Relaxed structures from a DFT study of gaseous CCl4; name: carbon tetrachloride

They can include metastable forms and fragments. An ion may have rearranged or come apart. Learned potentials proposed many of the starting structures.

The neutral form of CCl4 (1 C and 4 Cl atoms, singlet), relaxed in ωB97X-D3(BJ):
5
pbc="F F F"
C 0.001 0 0
Cl -1.27 -0.089 -1.215
Cl -0.597 0.872 1.408
Cl 1.393 0.846 -0.667
Cl 0.473 -1.628 0.474

The cation of CCl4 (1 C and 4 Cl atoms, charge +1, doublet), relaxed in ωB97X-D3(BJ):
5
pbc="F F F"
C -0.177 0.619 -0.177
Cl -1.278 0.021 -1.233
Cl -0.617 0.94 1.37
Cl 1.358 0.918 -0.669
Cl 0.714 -2.497 0.709

The anion of CCl4 (1 C and 4 Cl atoms, charge -1, doublet), relaxed in ωB97X-D3(BJ):
5
pbc="F F F"
C -0.167 -0.093 0.1
Cl -1.474 -0.139 -1.049
Cl -0.538 0.901 1.481
Cl 1.822 1.019 -1.093
Cl 0.357 -1.688 0.561
